Relaxed point defects in Te2Sb2O12Na2FH (Imm2)

Each is one defect in a periodic cell, named by the atoms that it adds and removes. Nearby atoms may have rearranged, and its site needn't be the most stable one. Unless it was free, the lattice is the bulk crystal's, which may come from another functional.

F in place of one Te atom (F5H4Na8O48Sb8Te7, charge -1, atomic moments summing to 1.7 μB), loosely relaxed in r2SCAN:
80
Lattice="-7.1696 7.2586 0 -7.1696 -7.2586 0 -7.1696 0 10.117" pbc="T T T"
Te -7.296 -1.8 0.072
Te -7.192 5.455 0.072
O -14.429 -0.125 0.845
O -7.045 0.03 0.777
O -5.786 -2.316 1.149
O -12.839 -2.262 1.183
O -5.689 2.179 1.181
O -8.666 4.896 1.199
O -7.763 -4.715 1.285
O -8.559 2.094 1.26
O -8.526 -1.877 1.549
O -6.431 -5.038 1.588
O -10.599 -3.706 1.703
O -10.833 3.437 1.76
H -14.396 -0.13 1.954
H -7.117 0.051 2.332
Sb -12.47 -3.657 2.482
Sb -8.984 3.538 2.545
Sb -5.434 -3.597 2.611
Sb -8.858 -3.495 2.616
F -14.368 -0.091 3.253
F -7.1 0.072 3.321
O -7.134 3.563 3.256
O -7.141 -3.413 3.585
O -9.306 -5.017 3.821
O -12.11 -2.257 3.82
O -4.886 -2.119 3.766
O -4.91 2.174 3.772
O -12.153 2.21 3.879
O -9.349 2.166 3.923
O -9.339 4.946 3.888
O -9.378 -2.172 3.95
O -3.451 -0.011 4.35
O -10.778 -0.009 4.42
Na -14.334 -1.658 4.744
Na -14.322 1.536 4.738
Na -7.126 1.728 4.914
Te -10.717 -5.47 5.022
Na -7.208 -1.567 4.961
Te -10.797 -1.808 5.106
Te -10.786 1.781 5.116
Te -10.729 5.462 5.064
O -10.78 -3.652 5.823
O -10.825 3.63 5.832
O -12.17 -5.884 6.173
O -12.194 5.831 6.238
O -16.54 -1.464 6.338
O -12.242 -1.492 6.281
O -12.195 1.39 6.318
O -16.52 1.473 6.296
O -9.405 -1.444 6.354
O -9.422 1.46 6.406
O -14.382 -0.023 6.764
O -7.215 0.068 6.816
H -10.729 -3.647 7.346
H -10.844 3.638 7.327
Sb -12.622 -0.065 7.606
Sb -16.146 0.036 7.588
Sb -5.408 -0.003 7.557
Sb -9.009 -0.031 7.664
F -10.702 -3.608 8.336
O -17.947 -0.036 8.325
F -10.85 3.633 8.323
O -10.848 -0.127 8.403
F -13.487 -4.72 8.562
O -12.547 -5.777 8.888
O -13.121 -1.504 8.861
O -8.589 -1.461 8.934
O -12.966 1.405 8.869
O -15.711 1.491 8.87
O -13.003 5.894 8.906
O -15.868 -1.191 9.063
O -8.641 1.289 9.071
O -14.306 3.644 9.453
O -15.117 -3.46 9.635
Na -17.972 -1.969 9.892
Na -17.755 1.98 9.924
Na -10.794 1.971 9.868
Na -10.811 -2.019 9.956
Te -14.317 1.841 10.113

F in place of one Te atom (F5H4Na8O48Sb8Te7, charge -3), loosely relaxed in r2SCAN:
80
Lattice="-7.1696 7.2586 0 -7.1696 -7.2586 0 -7.1696 0 10.117" pbc="T T T"
Te -7.168 1.889 0.007
Te -7.228 5.523 0.097
F -6.177 -4.511 0.243
O -14.433 -0.04 0.842
O -7.162 0.051 0.756
O -8.79 -5.078 1.164
O -12.969 -2.2 1.257
O -5.777 -2.173 1.289
O -8.541 -2.094 1.321
O -8.584 2.187 1.254
O -5.778 2.197 1.258
O -8.647 5.014 1.258
O -12.634 1.926 1.475
O -10.829 -3.442 1.739
O -10.741 3.718 1.774
H -14.415 -0.08 1.866
H -7.167 0.023 2.196
Sb -8.978 -3.733 2.398
Sb -12.562 -3.604 2.534
Sb -12.549 3.59 2.522
Sb -8.969 3.619 2.556
F -7.16 0.001 3.212
O -7.17 -3.679 3.298
O -7.178 3.582 3.35
F -14.366 -0.143 3.388
O -9.36 2.16 3.823
O -4.955 2.176 3.773
O -9.371 -5.039 3.903
O -9.417 -2.325 3.865
O -12.233 -2.232 3.922
O -12.103 2.232 3.933
O -12.129 4.977 3.919
O -9.324 4.993 3.927
O -3.581 -0.051 4.374
O -10.723 -0.041 4.398
Na -7.228 -1.776 4.668
Na -14.356 1.555 4.661
Na -7.15 1.594 4.845
Na -14.34 -1.623 4.92
Te -10.771 -5.488 5.031
Te -10.795 -1.854 5.069
Te -10.71 1.763 5.09
Te -10.719 5.429 5.106
O -10.907 -3.676 5.848
O -10.624 3.594 5.869
O -12.228 -5.914 6.154
O -9.253 1.371 6.245
O -16.503 -1.39 6.346
O -12.17 -1.394 6.333
O -16.57 1.477 6.324
O -12.102 1.472 6.344
O -9.454 -1.587 6.364
O -12.051 5.701 6.408
O -7.188 -0.424 6.516
O -14.344 0.054 6.885
H -10.894 -3.656 7.35
H -10.678 3.641 7.372
Sb -8.865 -0.113 7.522
Sb -5.505 -0.041 7.496
Sb -16.176 0.086 7.635
Sb -12.516 0.058 7.637
O -13.743 -5.722 8.112
F -10.896 -3.655 8.35
O -10.648 0.146 8.366
O -18.059 0.189 8.36
F -10.704 3.674 8.368
O -7.848 1.125 8.707
O -8.626 -1.482 8.931
O -12.939 1.535 8.891
O -15.756 1.551 8.901
O -15.865 -1.191 9.045
O -12.843 -1.226 9.042
O -13.01 5.965 8.967
O -14.44 -3.374 9.15
O -14.326 3.699 9.483
Na -17.985 -1.876 9.996
Na -10.776 -1.924 10.002
Na -17.973 2.001 10
Na -10.61 2.028 9.979
Te -14.362 -1.831 10.112

F in place of one Te atom (F5H4Na8O48Sb8Te7, charge -5), loosely relaxed in r2SCAN:
80
Lattice="-7.1696 7.2586 0 -7.1696 -7.2586 0 -7.1696 0 10.117" pbc="T T T"
Te -7.156 1.806 0.019
O -14.377 -0.156 0.767
O -7.222 -0.01 0.765
O -8.613 4.955 1.134
O -8.627 -2.15 1.215
O -8.583 2.152 1.223
O -9 -5.083 1.281
O -12.983 -2.28 1.285
O -5.796 2.121 1.313
F -7.289 -5.166 1.371
O -5.832 -2.052 1.432
O -12.634 2.056 1.519
O -10.779 3.811 1.718
O -10.835 -3.499 1.778
H -14.357 -0.19 1.798
H -7.212 -0.013 2.157
Sb -9.004 -3.602 2.489
Sb -5.406 -3.624 2.548
Sb -9.008 3.615 2.466
Sb -5.414 3.594 2.564
F -14.381 -0.165 3.249
F -7.22 -0.003 3.195
O -7.229 3.529 3.345
O -7.229 -3.528 3.372
O -9.565 2.157 3.637
O -9.451 -2.166 3.815
O -4.962 2.169 3.838
O -9.338 5.012 3.827
O -9.373 -4.956 3.921
O -12.12 5.046 3.906
O -12.23 -2.304 3.954
O -12.263 2.385 4.123
O -10.995 -0.003 4.355
O -3.513 -0.012 4.355
Na -14.409 1.527 4.587
Na -7.226 -1.666 4.822
Na -14.347 -1.638 4.826
Na -7.134 1.562 4.856
Te -10.737 -5.469 5.077
Te -10.8 -1.783 5.086
Te -10.76 1.796 5.054
Te -10.686 5.45 5.07
O -10.555 3.627 5.841
O -10.766 -3.623 5.854
O -9.218 1.295 5.965
O -12.123 -5.874 6.246
O -16.389 -1.401 6.218
O -12.2 -1.452 6.33
O -9.39 -1.399 6.275
O -16.479 1.441 6.29
O -12.024 5.779 6.352
O -11.977 1.499 6.474
O -7.116 -0.202 6.622
O -14.267 0.07 6.79
H -10.732 -3.577 7.287
H -10.646 3.681 7.342
Sb -16.068 0.006 7.595
Sb -12.495 0.011 7.648
Sb -8.839 0.096 7.59
Sb -12.566 7.218 7.639
F -10.705 -3.541 8.296
O -17.847 -0.059 8.33
O -10.704 -0.117 8.339
F -10.74 3.757 8.327
O -8.672 1.603 8.605
O -13.059 -6 8.811
O -8.467 -1.468 8.807
O -15.651 -1.388 8.872
O -15.654 1.452 8.852
O -12.87 5.675 8.901
O -12.883 1.451 8.955
O -12.841 -1.265 9.052
O -14.079 -3.576 9.467
O -14.299 3.59 9.462
Na -10.517 1.983 9.735
Na -18.61 2.232 9.788
Na -10.632 -1.882 9.909
Na -17.876 -1.892 9.965
Te -14.289 -1.934 10.111
Te -14.311 5.432 10.107

F in place of one Te atom (F5H4Na8O48Sb8Te7, charge +2, atomic moments summing to 0.9 μB), loosely relaxed in r2SCAN:
80
Lattice="-7.1696 7.2586 0 -7.1696 -7.2586 0 -7.1696 0 10.117" pbc="T T T"
Te -7.184 1.745 0.062
O -7.163 -0.085 0.808
O -5.781 -2.404 1.087
O -8.573 -2.338 1.126
O -5.805 5.048 1.087
O -8.634 5.059 1.135
O -5.757 2.147 1.25
O -8.578 2.144 1.288
O -7.839 -5.196 1.647
O -6.515 -5.185 1.612
O -10.684 -3.741 1.715
O -10.83 3.533 1.748
H -7.178 0.008 2.38
Sb -8.985 3.644 2.516
Sb -5.367 3.65 2.475
Sb -5.418 -3.558 2.633
Sb -8.941 -3.543 2.63
H -15.118 0.391 2.924
O -7.171 3.662 3.263
F -7.175 0.086 3.358
O -7.176 -3.352 3.484
O -9.435 -2.054 3.749
O -4.885 -2.04 3.697
F -14.567 0.14 3.658
O -12.175 -2.152 3.76
O -9.329 5.093 3.821
O -9.317 -4.998 3.894
O -12.205 2.277 3.911
O -9.365 2.277 3.91
O -4.983 2.264 3.865
O -10.836 0.082 4.366
O -3.489 0.068 4.37
Na -14.323 -1.711 4.909
Na -7.249 -1.518 4.904
Na -7.195 1.79 4.922
Te -10.811 -1.73 4.999
Te -10.734 5.517 5.014
Te -10.776 -5.412 5.091
Te -10.76 1.848 5.119
Na -14.317 1.913 5.178
O -10.762 -3.572 5.78
O -10.79 3.702 5.804
O -12.251 5.849 6.116
O -9.377 -1.369 6.179
O -16.575 -1.418 6.33
O -12.183 -1.421 6.266
O -12.175 1.511 6.35
O -12.157 -5.853 6.351
O -16.567 1.517 6.385
O -9.415 1.472 6.427
O -14.32 0.034 6.736
O -7.25 0.149 6.815
H -10.777 -3.54 7.32
H -10.701 3.637 7.418
Sb -5.495 -0.136 7.506
Sb -9.028 -0.1 7.63
Sb -16.057 0.025 7.554
Sb -12.551 0.011 7.572
F -10.823 -3.536 8.303
O -17.927 -0.308 8.329
O -10.795 0 8.431
F -10.642 3.56 8.394
O -8.629 -1.788 8.608
O -12.988 5.554 8.64
O -15.734 -1.425 8.857
O -12.944 -1.426 8.866
O -12.999 1.348 8.934
O -18.835 0.719 8.998
O -15.786 1.315 8.989
O -14.544 -3.618 9.126
F -13.318 -4.38 9.255
O -8.47 0.713 9.415
O -14.398 3.476 9.395
O -7.236 0.118 9.832
Na -10.806 -1.932 9.932
Na -10.892 1.906 9.947
Na -17.64 2.298 9.946
Te -14.419 5.3 9.913
Na -17.944 -2.031 9.982
Te -14.342 -1.846 10.047

F in place of one Te atom (F5H4Na8O48Sb8Te7, charge -2, atomic moments summing to 0.9 μB), loosely relaxed in r2SCAN:
80
Lattice="-7.1696 7.2586 0 -7.1696 -7.2586 0 -7.1696 0 10.117" pbc="T T T"
Te -7.283 -1.798 0.053
Te -7.243 5.536 0.099
F -5.629 -5.148 0.178
O -7.068 0.06 0.736
O -14.566 -0.072 0.928
O -8.457 -4.758 1.058
O -5.782 -2.285 1.202
O -12.949 -2.168 1.248
O -8.558 2.151 1.245
O -5.751 2.21 1.232
O -8.673 4.934 1.213
O -8.556 -1.882 1.482
O -12.719 1.836 1.615
O -10.778 -3.51 1.708
O -10.762 3.617 1.769
H -14.48 -0.099 2.003
H -7.115 0.059 2.227
Sb -12.552 -3.602 2.503
Sb -8.958 -3.557 2.467
Sb -12.553 3.614 2.561
Sb -8.975 3.582 2.556
F -7.106 0.046 3.229
F -14.399 -0.088 3.349
O -7.174 3.589 3.325
O -7.171 -3.613 3.361
O -4.964 2.187 3.746
O -9.397 -5.041 3.756
O -9.402 -2.272 3.928
O -12.203 -2.222 3.875
O -9.37 2.15 3.851
O -12.122 5.029 3.886
O -9.341 4.977 3.911
O -12.15 2.246 3.956
O -3.555 -0.04 4.342
O -10.75 -0.032 4.419
Na -7.186 -1.715 4.705
Na -14.381 1.578 4.729
Na -14.364 -1.615 4.876
Na -7.156 1.643 4.863
Te -10.765 -5.479 4.977
Te -10.823 -1.839 5.09
Te -10.741 1.77 5.108
Te -10.724 5.443 5.099
O -10.881 -3.679 5.804
O -10.68 3.607 5.867
O -12.223 -5.889 6.123
O -16.534 1.482 6.232
O -16.509 -1.392 6.336
O -12.223 -1.432 6.318
O -12.124 1.436 6.35
O -9.308 1.387 6.299
O -9.502 -1.587 6.4
O -12.063 5.754 6.391
O -7.212 -0.401 6.529
O -14.363 0.059 6.856
H -10.864 -3.693 7.339
H -10.736 3.655 7.357
Sb -8.893 -0.123 7.536
Sb -5.52 0.02 7.486
Sb -12.553 0.01 7.64
Sb -16.185 0.106 7.601
O -13.828 -5.658 8.067
F -10.884 -3.7 8.33
O -18.054 0.248 8.319
O -10.698 0.068 8.397
F -10.75 3.686 8.354
O -7.848 1.123 8.711
O -8.632 -1.483 8.935
O -13.025 -1.413 8.913
O -12.918 1.481 8.893
O -15.714 1.571 8.859
O -13.023 6.077 9.004
O -15.906 -1.155 9.055
O -14.267 3.713 9.464
O -14.8 -3.503 9.564
Na -18.059 -1.869 9.939
Na -10.383 2.071 9.9
Na -10.813 -1.998 9.954
Na -17.742 1.977 10.005
Te -14.306 1.906 10.102

F in place of one Te atom (F5H4Na8O48Sb8Te7, charge -4, atomic moments summing to 0.9 μB), loosely relaxed in r2SCAN:
80
Lattice="-7.1696 7.2586 0 -7.1696 -7.2586 0 -7.1696 0 10.117" pbc="T T T"
Te -7.141 1.83 0.025
Te -7.117 5.441 0.034
O -14.347 -0.157 0.826
O -7.153 -0.005 0.773
O -8.572 4.954 1.182
O -8.915 -5.111 1.285
F -7.12 -5.105 1.254
O -12.921 -2.28 1.279
O -5.788 -2.159 1.305
O -8.574 -2.14 1.291
O -12.53 2.149 1.314
O -8.514 2.133 1.29
O -5.757 2.124 1.3
O -10.796 -3.509 1.799
O -10.722 3.834 1.803
H -14.333 -0.194 1.869
H -7.164 -0.019 2.188
Sb -8.968 -3.656 2.497
Sb -12.53 3.615 2.532
Sb -8.957 3.603 2.509
Sb -5.382 3.583 2.56
F -7.166 -0.038 3.212
F -14.337 -0.137 3.286
O -7.174 -3.6 3.361
O -7.18 3.548 3.366
O -9.441 2.15 3.741
O -9.378 -4.992 3.94
O -12.212 -2.293 3.94
O -9.401 -2.233 3.86
O -4.969 2.154 3.854
O -12.107 5.02 3.898
O -9.288 5.006 3.888
O -12.191 2.288 3.998
O -10.868 -0.031 4.35
O -3.548 -0.028 4.396
Na -14.376 1.533 4.666
Na -7.18 -1.736 4.764
Na -7.179 1.555 4.827
Na -14.337 -1.625 4.865
Te -10.757 -5.482 5.091
Te -10.79 -1.815 5.072
Te -10.744 1.771 5.053
Te -10.68 5.424 5.079
O -10.59 3.595 5.843
O -10.813 -3.642 5.861
O -9.267 1.304 6.103
O -12.161 -5.875 6.283
O -9.408 -1.499 6.315
O -16.452 -1.4 6.301
O -12.168 -1.422 6.33
O -16.505 1.462 6.317
O -12.046 5.703 6.344
O -12.07 1.471 6.379
O -7.136 -0.298 6.537
O -14.308 0.029 6.845
H -10.717 -3.551 7.27
H -10.625 3.663 7.339
Sb -8.823 -0.039 7.538
Sb -12.504 0.033 7.647
Sb -16.129 0.056 7.638
Sb -12.607 7.141 7.574
F -10.73 -3.487 8.281
O -17.959 0.042 8.327
O -10.658 0.034 8.336
F -10.645 3.708 8.332
O -8.372 1.467 8.591
O -13.448 -6.168 8.73
O -8.475 -1.472 8.858
O -15.647 1.504 8.863
O -12.877 1.472 8.944
O -12.868 5.674 8.901
O -15.794 -1.252 9.008
O -12.837 -1.281 9.023
Na -12.397 -4.453 9.322
O -14.336 -3.451 9.286
O -14.287 3.614 9.479
Na -10.367 1.991 9.739
Na -10.598 -1.873 9.995
Na -17.913 -1.833 10.039
Te -14.343 -1.867 10.107

F in place of one Sb atom (F5H4Na8O48Sb7Te8, charge +2, atomic moments summing to 1.7 μB), loosely relaxed in r2SCAN:
80
Lattice="-7.1696 7.2586 0 -7.1696 -7.2586 0 -7.1696 0 10.117" pbc="T T T"
Te -7.196 -5.444 0.006
Te -7.236 -1.866 0.067
O -7.039 0.004 0.688
O -14.379 0.006 0.755
O -8.626 -5.075 1.209
O -5.784 -2.23 1.239
O -12.966 -2.149 1.234
O -8.587 2.208 1.199
O -8.636 5.117 1.194
O -8.638 -2.152 1.261
O -12.969 2.145 1.273
O -5.802 2.221 1.258
O -10.787 -3.59 1.73
O -10.776 3.575 1.762
H -14.367 0.012 2.3
H -7.026 0.023 2.327
Sb -8.996 -3.653 2.508
Sb -12.565 -3.583 2.533
Sb -12.566 3.593 2.544
Sb -8.954 3.685 2.474
O -7.195 -3.658 3.307
F -14.376 0.023 3.282
F -7.091 0.01 3.299
O -7.185 3.71 3.306
O -9.25 2.194 3.732
O -9.398 -5.033 3.847
O -9.339 -2.199 3.791
O -12.166 -2.184 3.922
O -5.007 -2.25 3.858
O -5 2.255 3.855
O -9.403 5.007 3.869
O -12.18 2.168 3.979
O -10.736 0.03 4.319
O -3.62 -0.001 4.367
Na -14.42 -1.63 4.825
Na -14.445 1.732 4.781
Na -7.139 -1.679 4.872
Na -7.087 1.709 4.863
Te -10.584 1.822 4.928
Te -10.675 -1.812 5.028
Te -10.785 -5.456 5.056
Te -10.796 5.469 5.065
O -10.766 -3.596 5.836
O -10.792 3.539 5.826
O -9.253 -1.406 6.213
O -12.153 -5.788 6.318
O -16.591 -1.497 6.328
O -16.557 1.444 6.294
O -9.297 1.48 6.25
O -12.187 5.799 6.304
O -11.975 -1.167 6.412
O -14.518 0.147 6.456
O -7.115 0.046 6.723
O -11.552 0.107 6.844
H -10.753 -3.628 7.426
H -10.68 3.615 7.419
Sb -8.859 0.002 7.53
Sb -19.699 0.011 7.589
Sb -16.142 -0.014 7.58
O -10.809 0.004 8.056
F -13.331 -0.339 8.322
F -10.775 -3.636 8.405
O -17.919 -0.009 8.407
F -10.693 3.657 8.394
O -12.942 1.784 8.777
O -12.974 -5.845 8.908
O -12.926 -1.595 8.893
O -15.681 -1.441 8.86
O -8.604 -1.386 8.894
O -15.718 1.385 8.896
O -8.605 1.394 8.897
O -12.988 5.853 8.877
O -14.389 3.666 9.417
O -14.369 -3.646 9.459
Na -10.726 -1.994 9.977
Na -17.975 -1.927 9.961
Na -17.932 1.918 9.966
Na -10.785 2.008 9.951
Te -14.346 1.861 10.109
Te -14.359 5.457 10.108

F in place of one Sb atom (F5H4Na8O48Sb7Te8, charge -2, atomic moments summing to 1.7 μB), loosely relaxed in r2SCAN:
80
Lattice="-7.1696 7.2586 0 -7.1696 -7.2586 0 -7.1696 0 10.117" pbc="T T T"
Te -7.138 -5.437 0.013
Te -7.15 5.44 0.022
Te -7.232 -1.849 0.084
O -14.245 0.003 0.778
O -7.122 -0.022 0.76
O -12.879 -2.229 1.187
O -12.869 2.199 1.199
O -8.505 -5.139 1.305
O -8.621 -2.211 1.294
O -5.781 -2.197 1.263
O -8.56 2.203 1.264
O -5.807 2.174 1.288
O -8.52 5.156 1.325
O -10.726 -3.728 1.718
O -10.719 3.69 1.709
H -14.275 0.013 2.286
H -7.106 0.011 2.305
Sb -12.509 3.614 2.521
Sb -5.353 3.614 2.516
Sb -8.936 3.676 2.543
Sb -8.96 -3.714 2.565
O -7.14 -3.678 3.316
F -14.28 0.021 3.273
F -7.128 -0.002 3.293
O -7.141 3.684 3.344
O -12.054 -2.188 3.719
O -4.977 -2.207 3.826
O -12.077 2.171 3.759
O -4.984 2.185 3.833
O -9.368 -5.077 3.929
O -9.303 -2.312 3.885
O -9.316 2.278 3.855
O -9.377 5.047 3.907
O -10.458 -0.01 4.157
O -3.555 -0.006 4.476
Na -7.201 -1.667 4.923
Na -14.213 -1.577 4.905
Na -14.176 1.639 4.911
Na -7.201 1.667 4.916
Te -10.717 -1.729 5.013
Te -10.704 1.707 5.018
Te -10.816 -5.438 5.115
Te -10.799 5.424 5.108
O -10.903 -3.572 5.812
O -10.881 3.556 5.809
O -12.111 -1.134 6.087
O -12.056 1.093 6.152
O -12.289 -5.829 6.264
O -9.308 -1.451 6.269
O -9.273 1.452 6.253
O -12.272 5.805 6.26
O -16.687 -1.565 6.44
O -14.634 0.077 6.451
O -16.737 1.577 6.477
O -7.217 -0.021 6.837
H -10.803 -3.568 7.332
H -10.78 3.58 7.303
Sb -16.152 0.007 7.569
Sb -9.037 0.008 7.614
Sb -5.42 -0.013 7.585
F -13.279 -0.482 8.163
F -10.776 -3.581 8.327
F -10.733 3.615 8.299
O -17.956 -0.043 8.376
O -10.659 -0.014 8.53
O -13.024 1.663 8.847
O -12.911 -5.836 8.908
O -15.706 -1.425 8.914
O -8.516 -1.397 8.949
O -8.487 1.454 8.907
O -12.931 5.825 8.906
O -12.884 -1.614 8.955
O -15.812 1.356 8.984
O -14.364 -3.63 9.494
O -14.467 3.674 9.468
Na -10.897 1.866 9.751
Na -17.933 -2.012 9.881
Na -10.677 -1.863 9.881
Na -17.909 1.988 9.892
Te -14.351 1.853 10.098

F in place of one Sb atom (F5H4Na8O48Sb7Te8, charge -4), loosely relaxed in r2SCAN:
80
Lattice="-7.1696 7.2586 0 -7.1696 -7.2586 0 -7.1696 0 10.117" pbc="T T T"
Te -7.13 -5.448 0.014
Te -7.19 -1.83 0.025
Te -7.171 1.791 0.087
O -14.214 -0.021 0.775
O -7.41 -0.014 0.9
O -12.867 -2.257 1.175
O -8.653 -2.296 1.204
O -12.874 2.218 1.199
O -8.671 2.278 1.195
O -8.521 -5.189 1.294
O -8.501 5.159 1.284
O -5.926 -2.136 1.443
O -6.007 2.103 1.567
O -10.768 -3.81 1.708
O -10.76 3.785 1.694
H -14.25 -0.025 2.283
H -7.302 -0.027 2.293
Sb -8.974 -3.726 2.531
Sb -5.37 -3.617 2.533
Sb -8.974 3.715 2.522
Sb -12.545 -3.637 2.554
O -7.177 -3.752 3.349
F -14.254 -0.02 3.278
F -7.247 -0.034 3.322
O -7.184 3.776 3.363
O -12.03 -2.167 3.679
O -12.01 2.186 3.672
O -9.398 -5.146 3.842
O -9.357 -2.314 3.84
O -9.323 2.297 3.829
O -9.419 5.158 3.792
O -5.031 -2.253 3.932
O -12.19 -4.987 3.955
O -10.536 0.001 4.24
O -3.695 0.011 4.402
Na -14.083 -1.677 4.947
Na -7.227 -1.697 4.871
Na -14.063 1.594 4.947
Na -7.205 1.647 4.859
Te -10.708 1.762 5.046
Te -10.768 -5.454 5.113
Te -10.74 -1.748 5.062
Te -10.768 5.465 5.079
O -10.691 -3.666 5.817
O -10.641 3.684 5.791
O -12.107 -1.463 6.182
O -9.219 -1.464 6.202
O -9.198 1.45 6.198
O -12.076 1.516 6.167
O -12.183 -5.817 6.336
O -16.551 -1.401 6.29
O -12.151 5.806 6.34
O -16.582 1.435 6.365
O -14.5 -0.112 6.566
O -7.155 -0.022 6.796
H -10.726 -3.639 7.25
H -10.699 3.644 7.227
Sb -16.14 -0.017 7.639
Sb -8.991 -0.012 7.557
Sb -12.565 7.252 7.611
F -13.644 0.615 7.672
F -10.693 3.658 8.243
F -10.715 -3.662 8.265
O -17.939 -0.002 8.404
O -10.628 0.016 8.387
O -12.882 -5.849 8.931
O -8.457 -1.455 8.873
O -15.822 -1.441 8.94
O -15.745 1.399 8.942
O -8.44 1.402 8.887
O -12.888 5.814 8.911
O -13.04 -1.436 9.017
O -12.833 1.456 9.255
O -14.378 -3.672 9.496
O -14.351 3.612 9.496
Na -10.926 -1.816 9.578
Na -10.694 1.858 9.65
Na -17.918 -2.056 9.919
Na -17.889 2.042 9.918
Te -14.304 5.406 10.108

F in place of one Sb atom (F5H4Na8O48Sb7Te8, charge -6), loosely relaxed in r2SCAN:
80
Lattice="-7.1696 7.2586 0 -7.1696 -7.2586 0 -7.1696 0 10.117" pbc="T T T"
Te -7.096 -5.412 0.022
Te -7.174 -1.81 0.02
Te -7.166 1.804 0.023
Te -7.088 5.408 0.017
O -14.032 -0.001 0.747
O -7.307 -0.002 0.898
O -12.759 -2.33 1.095
O -12.767 2.343 1.089
O -8.612 -2.27 1.27
O -8.617 2.279 1.253
O -8.349 5.223 1.436
O -8.349 -5.234 1.451
O -5.944 -2.097 1.511
O -5.952 2.104 1.518
O -10.667 -3.893 1.717
O -10.666 3.897 1.717
H -14.004 -0.004 2.17
H -7.22 -0.003 2.263
Sb -12.464 -3.678 2.534
Sb -12.463 3.686 2.532
Sb -8.898 -3.71 2.588
Sb -8.898 3.71 2.588
F -13.966 -0.005 3.169
F -7.195 -0.002 3.312
O -7.085 -3.716 3.403
O -7.086 3.726 3.403
O -11.928 -2.152 3.575
O -11.921 2.154 3.562
O -12.053 -5.042 3.892
O -9.29 -2.309 3.908
O -9.287 2.311 3.912
O -12.056 5.047 3.895
O -9.288 -5.075 3.984
O -9.294 5.079 3.978
O -10.45 0.002 4.231
O -3.634 0.003 4.503
Na -14.104 -1.535 4.841
Na -14.124 1.546 4.82
Na -7.165 -1.665 4.887
Na -7.166 1.656 4.893
Te -10.746 -1.738 5.054
Te -10.753 1.739 5.053
Te -10.716 -5.443 5.193
Te -10.716 5.449 5.191
O -15.483 0.002 5.599
O -10.847 -3.59 5.794
O -10.848 3.595 5.792
O -12.171 -1.375 6.077
O -12.192 1.388 6.062
O -12.299 -5.821 6.239
O -12.3 5.832 6.238
O -9.269 -1.464 6.269
O -9.288 1.464 6.28
O -16.858 -1.747 6.742
O -16.855 1.752 6.74
O -7.202 0.009 6.871
H -10.797 3.538 7.245
H -10.783 -3.534 7.257
Sb -15.983 0.001 7.442
Sb -19.702 0.005 7.577
F -14.089 -0.032 7.633
Sb -9.027 -0.005 7.619
F -10.749 -3.496 8.266
F -10.776 3.498 8.258
O -17.925 0.008 8.362
O -10.672 -0.01 8.437
O -12.927 -5.785 8.851
O -12.918 5.794 8.85
O -15.8 -1.376 8.993
O -8.498 -1.383 9.014
O -15.782 1.383 8.978
O -8.509 1.361 9.029
O -12.893 -1.637 9.112
O -12.886 1.577 9.128
O -14.543 -3.668 9.511
O -14.487 3.659 9.499
Na -17.862 -2.04 9.715
Na -10.804 1.802 9.731
Na -17.849 2.04 9.724
Na -10.807 -1.805 9.751

F in place of one Sb atom (F5H4Na8O48Sb7Te8, charge +1, atomic moments summing to 0.9 μB), loosely relaxed in r2SCAN:
80
Lattice="-7.1696 7.2586 0 -7.1696 -7.2586 0 -7.1696 0 10.117" pbc="T T T"
Te -7.203 -5.434 0.009
Te -7.212 5.474 0.003
Te -7.233 -1.844 0.08
O -7.073 -0.006 0.71
O -14.386 0.022 0.767
O -8.64 -5.095 1.215
O -12.978 -2.125 1.248
O -8.538 2.224 1.173
O -8.655 5.173 1.233
O -8.631 -2.166 1.275
O -5.79 -2.236 1.263
O -12.969 2.136 1.274
O -5.805 2.246 1.286
O -10.784 -3.574 1.735
O -10.775 3.559 1.756
H -14.386 0.021 2.315
H -7.065 0.027 2.277
Sb -8.937 3.677 2.447
Sb -8.995 -3.667 2.507
Sb -12.563 -3.571 2.532
Sb -12.569 3.58 2.54
O -7.194 -3.687 3.317
F -14.395 0.022 3.3
F -7.106 0.008 3.265
O -7.183 3.732 3.322
O -9.243 2.191 3.715
O -9.323 -2.216 3.802
O -9.406 -5.037 3.851
O -5.011 -2.27 3.869
O -12.154 -2.169 3.918
O -4.999 2.271 3.864
O -9.418 4.991 3.858
O -12.168 2.151 3.972
O -10.7 0.025 4.312
O -3.632 0.002 4.36
Na -7.083 1.692 4.834
Na -7.135 -1.671 4.857
Na -14.42 -1.641 4.863
Na -14.464 1.699 4.854
Te -10.567 1.818 4.919
Te -10.663 -1.814 5.028
Te -10.794 -5.453 5.064
Te -10.792 5.474 5.062
O -10.776 -3.585 5.843
O -10.783 3.527 5.821
O -9.24 -1.409 6.213
O -9.269 1.477 6.229
O -12.185 -5.79 6.301
O -16.59 -1.49 6.315
O -16.592 1.465 6.307
O -12.188 5.797 6.299
O -11.964 -1.174 6.398
O -14.498 0.065 6.488
O -7.11 0.036 6.727
O -11.565 0.124 6.833
H -10.725 -3.624 7.41
H -10.658 3.618 7.403
Sb -8.857 0.009 7.527
Sb -19.689 0.014 7.591
Sb -16.113 0.001 7.577
O -10.801 0.012 8.045
F -13.299 -0.406 8.319
F -10.736 -3.635 8.395
O -17.91 -0.013 8.386
F -10.643 3.675 8.38
O -12.931 1.735 8.829
O -12.977 -5.835 8.907
O -12.925 -1.697 8.899
O -15.697 -1.435 8.882
O -8.631 -1.339 8.917
O -15.737 1.395 8.899
O -8.601 1.413 8.883
O -12.998 5.881 8.893
O -14.478 3.733 9.434
O -14.396 -3.645 9.485
Na -17.957 -1.928 9.94
Na -17.879 1.928 9.942
Na -10.876 2.005 9.898
Na -10.746 -1.997 9.97
Te -14.283 1.893 10.038
